Relaxed structures: amorphous Zn56Ga29W15 oxide

A learned potential made each cell by melting and quenching, and DFT then relaxed it at 0 K.

A cell of the glass, with its volume free (Ga12O59W6Zn23), relaxed in r2SCAN+rVV10:
100
Lattice="10.6403 0 0 0 10.6403 0 0 0 10.6403" pbc="T T T"
Zn 5.142 0.244 0.07
W 9.733 9.253 0.07
Zn 2.82 1.395 0.407
O 6.013 9.291 0.419
O 6.057 6.714 0.574
O 8.978 6.013 0.723
O 3.203 10.115 0.676
O 8.886 0.302 0.801
Ga 10.389 1.41 0.8
O 7.125 3.738 0.955
Ga 1.194 3.788 1.131
Ga 5.307 3.591 1.286
O 5.153 1.702 1.382
O 10.064 3.154 1.491
Zn 4.383 6.421 1.52
O 2.443 7.091 1.591
O 9.73 8.681 1.816
O 2.563 2.697 1.926
O 0.696 0.386 2.073
Ga 6.267 8.603 2.14
Ga 8.41 3.601 2.291
Ga 8.816 6.644 2.44
Zn 3.176 9.296 2.402
O 4.676 4.835 2.495
Zn 8.084 0.447 2.595
O 1.494 4.895 2.669
O 4.646 8.003 2.842
Ga 5.113 0.947 3.08
O 6.394 10.279 3.067
W 1.602 6.665 3.162
O 7.584 7.831 3.175
Ga 0.071 9.653 3.154
Zn 1.847 1.45 3.263
O 8.207 2.163 3.397
Zn 3.282 3.868 3.366
O 8.257 5.111 3.353
O 10.461 6.804 3.375
O 1.599 8.68 3.464
O 3.454 0.232 3.587
O 4.991 2.56 3.927
O 9.299 10.298 4.112
O 2.745 6.403 4.549
Zn 4.574 7.149 4.58
Zn 9.539 1.713 4.734
O 0.774 1.984 4.694
Zn 8.126 8.897 4.782
Zn 7.391 5.397 5.013
O 3.361 3.728 5.265
Zn 3.055 10.12 5.328
O 9.237 7.444 5.689
W 5.092 2.671 5.814
O 5.986 6.596 5.751
O 6.601 3.723 5.852
O 0.741 5.29 5.903
O 5.888 1.084 5.95
O 1.178 9.948 5.974
O 3.981 8.539 6.057
Zn 1.719 2.22 6.283
O 3.402 1.121 6.464
O 8.776 2.148 6.479
Ga 2.508 4.851 6.462
O 8.78 4.927 6.519
O 7.269 9.265 6.477
W 10.236 6.427 6.741
Ga 5.658 8.45 6.865
O 0.954 7.544 7.271
Zn 6.959 0.355 7.422
O 4.631 3.444 7.405
Zn 5.559 5.538 7.464
W 8.192 3.436 7.595
O 1.944 3.576 7.637
O 3.546 5.92 7.554
Zn 2.894 7.774 7.627
O 9.585 9.512 7.645
W 0.592 10.167 7.648
O 0.493 1.283 7.67
Zn 8.191 8.089 7.993
Ga 3.806 0.288 8.067
O 5.305 9.852 8.214
O 6.29 7.36 8.296
O 7.032 2.043 8.375
O 9.499 6.482 8.438
O 2.335 9.7 8.425
O 6.917 4.617 8.575
O 9.459 3.541 8.828
Zn 0.704 3.213 8.925
Zn 5.395 2.942 9.118
O 4.121 1.387 9.496
Zn 3.189 5.364 9.534
O 3.677 7.458 9.655
O 0.101 10.506 9.815
Ga 5.506 7.92 9.894
O 8.325 8.592 9.906
Zn 10.473 6.157 10.179
O 4.503 4.17 10.331
O 1.354 4.954 10.277
O 0.477 8.056 10.263
Zn 2.335 8.689 10.371
O 1.134 2.215 10.489
Zn 7.322 5.35 10.461

A cell of the glass, with its volume free (Ga12O59W6Zn23), relaxed in r2SCAN+rVV10:
100
Lattice="10.8597 0 0 0 10.8597 0 0 0 10.8597" pbc="T T T"
Ga 6.018 0.361 0.098
W 0.533 2.274 0.118
Zn 0.347 5.749 0.071
O 4.532 10.113 0.121
O 2.101 6.727 0.291
O 2.289 1.885 0.479
Zn 4.682 3.114 0.578
O 9.515 6.725 0.595
O 4.273 5.041 0.68
Zn 8.146 2.726 0.788
O 6.586 3.89 0.786
O 1.839 9.299 1.039
O 6.748 6.822 1.172
O 6.968 1.025 1.59
Ga 3.692 9.569 1.625
O 0.008 2.704 1.714
W 8.349 7.415 1.711
O 8.508 9.189 1.725
O 0.589 5.489 2.072
O 4.654 1.97 2.321
Zn 2.762 1.601 2.415
Zn 4.26 5.85 2.432
O 8.564 3.59 2.512
O 3.751 7.844 2.53
Zn 6.729 4.147 2.735
Zn 1.811 6.955 2.678
Ga 1.026 9.852 2.652
Zn 9.847 4.932 2.871
O 5.13 10.114 2.917
O 10.681 0.258 3.029
Zn 1.502 4.108 2.982
O 2.678 10.612 3.056
W 5.985 1.006 3.282
O 8.721 6.746 3.345
Zn 9.027 10.312 3.296
O 5.66 5.334 3.637
O 0.747 8.283 3.552
O 2.751 5.452 3.736
O 1.88 2.532 3.806
O 6.724 2.502 4.038
Ga 4.633 8.635 4.006
O 7.323 10.794 3.991
Zn 8.636 2.927 4.433
Zn 0.466 1.474 4.506
O 6.221 7.884 4.554
O 9.673 4.576 4.787
O 4.824 0.933 5.026
Zn 3.039 10.808 5.082
Ga 5.839 6.157 5.249
O 9.288 9.441 5.161
Zn 8.799 6.265 5.316
Zn 0.173 8.5 5.331
O 9.607 1.629 5.367
O 3.538 8.993 5.404
Zn 7.247 9.214 5.365
Ga 3.116 4.925 5.496
O 4.293 3.469 5.653
O 1.475 0.559 5.949
Ga 9.097 0.126 6.245
O 4.248 6.249 6.15
Zn 10.69 4.74 6.443
O 7.252 5.843 6.376
O 10.338 6.869 6.397
O 1.676 4.504 6.527
W 4.873 2.044 6.637
O 7.388 10.588 6.688
Zn 3.941 8.051 7.03
O 6.431 2.706 7.186
O 0.454 9.122 7.194
O 9.349 3.83 7.549
O 5.773 8.452 7.615
Ga 0.976 0.223 7.663
O 4.92 0.346 7.688
Zn 7.475 4.277 7.708
O 3.508 2.294 7.812
O 9.849 0.483 7.94
Ga 6.352 10.122 8.11
Zn 2.033 3.535 8.161
Zn 6.758 6.983 8.225
W 10.317 7.793 8.169
O 8.554 7.915 8.214
Ga 9.871 2.371 8.424
O 2.781 7.565 8.519
O 0.849 2.037 8.629
O 0.096 6.37 9.001
O 2.179 10.506 8.97
O 3.149 4.816 9.089
O 6.975 5.378 9.19
Zn 3.716 0.761 9.333
O 10.507 8.978 9.657
O 7.251 10.501 9.729
W 3.279 6.427 9.81
Zn 9.177 10.731 9.873
O 4.995 6.961 10.007
O 5.112 1.775 10.192
O 9.3 2.188 10.211
O 0.602 3.946 10.256
Ga 1.151 9.848 10.323
O 0.009 0.39 10.826
Ga 6.061 5.483 10.781

A cell of the glass, with its volume free (Ga12O59W6Zn23), relaxed in r2SCAN+rVV10:
100
Lattice="10.6285 0 0 0 10.6285 0 0 0 10.6285" pbc="T T T"
Zn 8.95 5.596 0.008
O 7.634 4.251 0.123
O 5.482 2.564 0.22
O 0.317 2.996 0.182
O 0.133 8.538 0.173
Ga 1.082 10.211 0.191
O 8.108 7.287 0.61
Ga 9.531 1.919 0.713
O 5.289 7.653 0.697
O 4.573 5.123 0.783
W 8.969 9.037 0.76
Zn 6.341 0.825 0.865
O 10.02 0.132 0.976
Ga 1.204 4.375 1.17
O 10.502 5.8 1.152
Ga 3.669 6.766 1.232
O 2.999 2.535 1.422
O 7.624 9.955 1.551
Ga 4.577 3.535 1.743
Ga 6.628 6.895 1.666
Zn 7.398 3.772 2.038
Zn 5.152 9.155 1.962
O 1.895 10.151 1.954
O 2.355 5.716 2.132
O 4.877 0.358 2.151
Ga 3.018 0.9 2.331
O 8.979 2.731 2.289
O 9.484 8.215 2.56
O 6.825 5.488 2.81
Ga 10.263 6.546 2.828
O 3.659 7.98 2.791
O 5.917 2.816 2.939
O 0.934 4.098 3.055
O 6.402 8.095 3.177
Zn 1.971 8.796 3.357
O 3.896 4.3 3.547
Ga 9.937 3.468 3.679
O 0.628 1.559 3.81
O 9.272 5.273 3.788
Zn 8.08 8.888 3.758
Zn 5.416 1.129 3.937
W 2.366 5.218 4.036
O 1.044 6.864 4.047
O 3.345 1.115 4.134
O 8.449 0.086 4.253
Zn 4.797 7.628 4.291
Ga 7.677 5.953 4.486
O 0.37 9.606 4.473
Zn 5.515 3.844 4.621
W 10.106 0.551 4.773
Zn 2.146 2.219 5.114
O 9.348 2.513 5.154
O 3.326 6.261 5.205
O 1.829 4.072 5.337
O 8.126 7.563 5.332
O 5.629 10.318 5.287
O 2.79 8.749 5.486
O 6.58 5.036 5.605
Zn 0.772 8.054 5.689
Zn 3.699 10.433 5.68
O 5.32 2.374 5.857
O 5.237 7.61 6.148
Zn 6.752 8.829 6.147
Zn 6.577 1.056 6.495
O 9.489 5.371 6.488
O 10.37 0.494 6.569
O 2.696 1.125 6.763
Zn 9.604 3.403 6.825
W 3.39 7.477 6.969
O 9.986 8.343 7.079
O 1.667 7.05 7.222
O 7.614 10.217 7.25
Zn 5.946 5.749 7.258
Zn 4.234 2.423 7.41
W 9.135 6.782 7.492
O 0.585 2.833 7.642
Ga 1.169 1.104 7.795
O 7.418 6.909 7.946
O 4.073 6.105 7.972
O 3.743 8.892 8.054
Zn 9.457 10.029 8.081
O 8.271 3.281 8.219
O 6.064 1.643 8.424
O 5.81 4.346 8.697
O 3.257 3.052 8.881
Zn 6.749 10.243 8.958
O 0.376 0.084 9.058
Zn 1.295 3.672 9.107
O 9.921 6.296 9.052
W 6.932 3.065 9.368
Zn 3.933 4.828 9.556
O 8.437 9.346 9.662
Ga 3.834 9.212 9.907
O 2.76 0.108 10.122
O 1.926 5.123 10.144
Zn 3.737 1.761 10.249
Zn 1.039 6.896 10.205
O 5.402 10.133 10.2
O 7.913 1.623 10.427
O 2.801 7.792 10.533

A cell of the glass, with its volume free (Ga12O59W6Zn23), relaxed in r2SCAN+rVV10:
100
Lattice="11.0255 0 0 0 11.0255 0 0 0 11.0255" pbc="T T T"
O 6.88 0.824 0.02
O 9.027 3.399 0.217
O 0.386 4.75 0.23
O 5.249 6.553 0.427
Zn 3.898 7.844 0.577
O 4.35 1.54 0.73
O 0.738 1.917 0.685
O 2.147 7.168 0.872
Ga 2.615 2.357 0.967
O 10.229 7.734 1.034
Ga 10.65 3.301 1.123
O 6.164 3.383 1.203
Ga 1.746 5.457 1.227
O 0.278 10.501 1.428
Zn 3.838 10.533 1.394
W 6.046 1.632 1.475
Zn 9.331 6.132 1.755
Ga 7.164 9.346 1.761
Zn 7.992 3.792 2.007
O 2.582 3.929 1.962
O 5.843 10.626 2.07
Zn 5.679 6.087 2.197
O 2.615 0.852 2.252
O 7.875 1.813 2.319
O 9.934 4.292 2.523
O 7.548 5.603 2.526
O 3.533 8.911 2.508
O 8.715 9.999 2.525
Zn 10.239 8.828 2.625
Zn 1.894 7.929 2.734
O 6.454 8.061 2.936
Ga 1.14 0.071 3.073
O 1.39 5.961 3.128
Ga 8.895 0.641 3.282
O 5.425 1.715 3.388
O 4.175 5.716 3.384
O 10.668 1.159 3.526
Zn 5.031 9.212 3.627
O 0.792 9.37 3.708
O 9.75 7.203 3.767
Zn 3.548 1.648 3.874
Zn 7.795 7.036 3.872
W 2.758 4.864 4.123
Zn 10.78 4.995 4.061
O 1.179 3.624 4.443
O 3.727 3.39 4.749
O 2.039 0.848 4.767
Ga 6.242 0.842 4.832
O 8.061 0.657 4.917
Ga 0.449 1.99 5.062
O 5.225 10.345 5.122
O 2.535 5.795 5.59
Ga 10.168 7.34 5.632
Zn 0.099 9.744 5.607
O 10.269 5.542 5.832
O 7.483 6.969 5.752
O 9.998 2.741 5.978
O 9.302 8.974 5.992
Zn 4.92 3.528 6.235
O 0.78 8.032 6.181
O 5.779 1.821 6.344
O 0.112 0.448 6.382
Zn 9.22 1.054 6.531
O 4.496 7.264 6.485
Zn 2.571 7.672 6.509
Zn 2.105 0.076 6.584
O 6.166 4.907 6.586
W 6.159 6.753 6.94
Zn 4.952 9.786 6.929
Ga 10.307 4.194 7.036
O 3.021 9.588 7.347
Ga 8.183 9.355 7.392
O 6.472 8.648 7.469
O 7.999 0.152 7.711
O 2.728 1.602 7.671
O 3.799 4.174 7.783
Ga 6.418 1.187 7.959
O 0.903 3.859 7.966
Zn 7.222 4.379 8.278
W 2.502 3.18 8.442
O 9.133 4.463 8.358
O 5.256 10.939 8.605
O 6.588 6.286 8.679
O 8.9 8.359 8.776
O 6.948 2.629 8.907
Zn 3.351 10.317 9.164
O 0.074 6.77 9.377
O 1.841 0.267 9.93
O 9.894 0.961 10.02
Zn 9.875 4.841 10.031
W 9.935 7.784 10.148
O 10.86 9.459 10.146
Zn 8.246 2.003 10.191
O 2.716 3.102 10.208
Zn 6.065 10.137 10.218
Zn 6.81 7.001 10.518
O 8.696 6.374 10.682
O 4.182 9.585 10.738
W 0.263 0.135 10.757
O 7.295 8.883 11.014

A cell of the glass, with its volume free (Ga12O59W6Zn23), relaxed in r2SCAN+rVV10:
100
Lattice="10.9202 0 0 0 10.9202 0 0 0 10.9202" pbc="T T T"
O 1.398 6.3 0.142
W 8.306 8.451 0.143
Ga 2.665 0.287 0.323
W 9.745 2.589 0.381
Ga 1.712 4.512 0.501
O 8.287 6.773 0.712
O 3.994 9.994 0.652
O 8.141 3.45 0.802
O 9.805 0.915 0.89
O 4.568 2.895 0.946
O 5.933 5.621 1.522
O 0.626 8.621 1.528
O 8.41 9.518 1.59
O 1.609 0.871 1.661
Zn 1.978 7.344 1.835
Zn 0.24 10.471 1.872
O 10.408 3.328 2.01
Ga 5.144 4.131 2.144
O 1.991 4.042 2.24
Zn 4.582 9.973 2.424
O 6.01 8.671 2.643
O 3.503 6.551 2.718
Ga 5.328 6.95 2.695
Zn 1.157 2.354 2.795
Zn 10.41 5.136 2.788
Zn 8.1 3.218 2.901
O 6.199 2.922 3.153
O 8.64 4.989 3.327
O 0.808 6.357 3.282
Ga 7.738 9.102 3.313
O 4.47 0.79 3.394
Ga 2.452 5.245 3.631
O 10.436 10.036 3.577
O 4.119 4.031 3.738
Zn 10.78 8.121 3.659
O 3.214 9.169 3.721
O 8.779 7.732 3.992
O 8.846 2.188 4.304
W 4.785 2.266 4.297
O 6.065 6.465 4.316
O 7.824 10.556 4.388
Ga 9.636 0.46 4.451
O 0.567 1.641 4.471
Ga 7.904 6.172 4.462
O 1.995 4.713 5.322
O 3.298 2.285 5.455
W 3.484 9.29 5.468
O 5.946 1.986 5.637
O 0.9 8.209 5.563
O 5.142 9.909 5.569
Zn 6.717 0.146 5.832
Ga 1.662 1.361 5.845
Zn 5.305 6.764 6.029
Ga 9.166 2.487 6.085
O 2.308 10.518 6.125
O 7.799 5.461 6.168
O 3.562 7.642 6.152
O 9.648 0.71 6.318
Ga 0.663 4.847 6.558
Zn 3.365 4.028 6.738
Zn 6.462 4.015 6.763
O 10.4 6.218 6.828
O 10.404 3.511 6.958
O 4.952 5.096 6.969
W 0.089 7.97 7.12
O 9.044 8.186 7.192
O 7.804 2.861 7.33
Zn 8.975 10.175 7.392
Ga 8.064 6.648 7.578
O 6.331 7.43 7.642
O 1.694 1.535 7.697
O 10.835 9.737 7.713
O 7.192 10.766 7.725
O 1.859 4.67 7.958
O 4.293 2.779 8.131
Zn 3.864 0.89 8.194
Zn 6.027 9.265 8.304
O 4.24 9.992 8.255
Zn 9.157 4.01 8.413
Zn 1.312 10.752 8.438
O 1.211 7.571 8.476
Zn 7.496 1.504 8.724
Zn 5.231 6.133 8.748
Zn 1.748 2.971 9.019
O 8.303 5.565 9.071
Zn 2.423 6.077 9.242
O 9.173 2.328 9.529
O 3.943 7.154 9.628
O 5.751 4.514 9.814
O 6.023 1.755 9.902
Zn 3.706 8.996 9.888
O 3.156 1.58 10.019
W 4.716 2.993 10.027
O 9.747 8.698 10.05
O 6.873 8.822 10.081
O 1.785 9.945 10.063
O 3.059 4.21 10.176
O 0.437 3.356 10.529
Zn 0.711 8.267 10.501
Zn 7.354 5.18 10.919

A cell of the glass, with its volume free (Ga12O62W7Zn23), relaxed in r2SCAN+rVV10:
104
Lattice="10.8258 0 0 0 10.8258 0 0 0 10.8258" pbc="T T T"
O 7.032 2.203 0.118
Zn 7.658 3.962 0.6
O 6.297 8.168 0.579
O 10.641 1.898 0.685
O 2.498 0.874 0.843
Zn 1.733 9.764 0.833
O 0.554 8.12 0.936
O 3.593 9.02 0.918
O 9.546 4.755 1.066
O 4.825 5.338 1.12
O 6.157 10.528 1.08
Zn 1.007 6.299 1.342
O 4.811 2.046 1.429
Ga 6.646 1.405 1.761
O 2.594 3.595 1.767
W 4.985 9.24 1.993
O 0.227 10.496 2.004
O 8.59 0.919 2.063
W 3.111 2.013 2.265
W 10.336 1.359 2.447
Zn 10.427 8.695 2.544
O 7.563 3.96 2.574
O 7.996 6.643 2.603
W 9.045 5.186 2.827
Ga 4.327 5.924 2.765
O 2.505 6.367 2.767
O 5.032 7.635 2.866
O 10.71 6.104 2.981
O 4.08 10.461 2.998
O 10.289 3.09 3.143
O 1.513 1.434 3.245
O 6.5 9.541 3.535
O 6.593 1.446 3.623
Zn 6.099 3.407 3.822
Zn 8.093 10.747 3.836
O 3.937 2.212 3.904
Ga 7.398 7.936 3.892
O 9.04 8.867 3.866
O 4.846 4.843 4.064
O 0.908 8.309 4.089
Zn 5.174 0.362 4.432
O 9.919 0.652 4.352
W 1.588 6.599 4.394
O 9.036 4.962 4.649
O 1.263 4.913 4.911
Zn 1.074 0.611 5.003
Zn 0.185 3.333 5.027
O 6.853 6.942 5.263
O 3.045 6.907 5.357
Zn 10.284 8.818 5.439
Zn 3.243 2.492 5.686
O 6.64 3.428 5.711
Zn 4.39 5.462 5.784
O 1.415 2.181 6.098
Ga 8.309 4.073 6.072
O 4.663 1.036 6.194
O 0.243 7.024 6.158
O 9.547 2.749 6.299
O 0.463 10.265 6.447
Zn 9.51 0.739 6.453
O 7.451 0.586 6.578
O 8.73 9.199 6.619
Ga 6.187 1.971 6.718
O 5.675 9.384 6.727
O 3.871 3.879 6.843
Ga 6.872 6.783 7.026
O 7.984 5.328 7.399
O 5.181 6.178 7.452
W 7.237 9.681 7.507
O 10.799 4.686 7.608
Zn 4.216 10.609 7.646
O 3.046 9.126 7.742
W 0.472 6.38 7.846
Zn 10.557 2.703 8.05
O 2.216 6.02 8.037
Ga 1.314 9.667 7.98
Zn 2.55 3.812 8.2
Zn 3.746 7.402 8.183
Zn 5.318 4.378 8.266
O 6.351 2.693 8.4
O 7.24 8.001 8.418
O 9.534 0.992 8.503
O 0.451 8.171 8.585
O 3.955 0.973 9.137
Ga 8.579 5.181 9.138
O 6.934 10.558 9.131
Zn 7.994 1.936 9.225
O 1.345 2.717 9.226
O 9.924 6.398 9.304
O 9.235 3.528 9.535
O 1.181 10.569 9.641
O 4.02 3.8 9.668
Ga 2.3 1.246 9.847
O 4.104 6.698 9.939
Zn 5.142 2.174 10.139
Zn 10.158 0.333 10.218
O 7.027 5.356 10.156
Zn 10.164 8.093 10.248
Ga 3.337 5.122 10.743
O 1.496 5.187 10.737
Ga 7.271 9.581 10.706
O 9.075 9.59 10.734
Zn 0.114 3.744 10.751
Ga 5.743 6.543 10.766
